Relaxed surfaces of Sr7O8Na2 (P-3m1)

Miller indices refer to the conventional cell with roughly a = 3.7 Å, c = 24.0 Å. A slab's termination, or an adsorbate's site, needn't be the most stable one. Unless it was free, the lattice is the bulk crystal's, which may come from another functional.

A (0001) slab (2 Na, 8 O and 7 Sr atoms), relaxed in r2SCAN+rVV10:
17
Lattice="3.6582 0 0 -1.8291 3.1681 0 0 0 37.7956" pbc="T T F"
Na 0 2.112 7.681
O 1.829 1.056 8.578
Sr 0 0 10.039
O 0 2.112 11.516
Sr 1.829 1.056 12.993
O 0 0 14.47
Sr 0 2.112 15.946
O 1.829 1.056 17.422
Sr 0 0 18.898
O 0 2.112 20.373
Sr 1.829 1.056 21.849
O 0 0 23.325
Sr 0 2.112 24.802
O 1.829 1.056 26.279
Sr 0 0 27.757
O 0 2.112 29.218
Na 1.829 1.056 30.115

A (0001) slab (4 Na, 16 O and 14 Sr atoms), relaxed in r2SCAN+rVV10 with the first 18 atoms held:
34
Lattice="3.6582 0 0 -1.8291 3.1681 0 0 0 61.7733" pbc="T T F"
Sr 0 0 18.898
O 0 2.112 20.375
Sr 1.829 1.056 21.852
O 0 0 23.329
Sr 0 2.112 24.807
O 1.829 1.056 26.284
Sr 0 0 27.76
O 0 2.112 29.228
Na 1.829 1.056 30.096
Na 0 2.112 31.678
O 1.829 1.056 32.545
Sr 0 0 34.013
O 0 2.112 35.489
Sr 1.829 1.056 36.966
O 0 0 38.444
Sr 0 2.112 39.921
O 1.829 1.056 41.398
Sr 0 0 42.875
Na 0 2.112 7.681
O 1.829 1.056 8.578
Sr 0 0 10.039
O 0 2.112 11.516
Sr 1.829 1.056 12.993
O 0 0 14.47
Sr 0 2.112 15.946
O 1.829 1.056 17.422
O 0 2.112 44.351
Sr 1.829 1.056 45.827
O 0 0 47.303
Sr 0 2.112 48.78
O 1.829 1.056 50.257
Sr 0 0 51.735
O 0 2.112 53.195
Na 1.829 1.056 54.093
